Relaxed crystal structures

GdSbI6 (R3), relaxed in r2SCAN+rVV10:
{"group": "R3", "cell": {"a": 7.514, "c": 20.705}, "sites": [["Gd", "3a", 0, 0, 0.1667], ["Sb", "3a", 0, 0, 0.8343], ["I", "9b", 0.3373, 0.3307, 0.0827], ["I", "9b", 0.6677, 0.6743, 0.9189]]}

CrBr2Cl (C2/m), relaxed in r2SCAN+rVV10:
{"group": "C2/m", "cell": {"a": 6.287, "b": 10.618, "c": 6.407, "beta": 108.32}, "sites": [["Cr", "4g", 0, 0.1631, 0], ["Br", "8j", 0.2505, 0.1743, 0.7649], ["Cl", "4i", 0.2095, 0, 0.2203]]}

CrTiBr6 (P-31c), relaxed in r2SCAN+rVV10:
{"group": "P-31c", "cell": {"a": 6.427, "c": 12.324}, "sites": [["Cr", "2a", 0, 0, 0.25], ["Ti", "2c", "1/3", "2/3", 0.25], ["Br", "12i", 0.0158, 0.3266, 0.1319]]}

CrBr3 (C2/m), relaxed in r2SCAN+rVV10:
{"group": "C2/m", "cell": {"a": 6.328, "b": 10.955, "c": 6.467, "beta": 108.38}, "sites": [["Cr", "4g", 0, 0.1666, 0], ["Br", "8j", 0.2494, 0.1758, 0.7673], ["Br", "4i", 0.2226, 0, 0.2355]]}
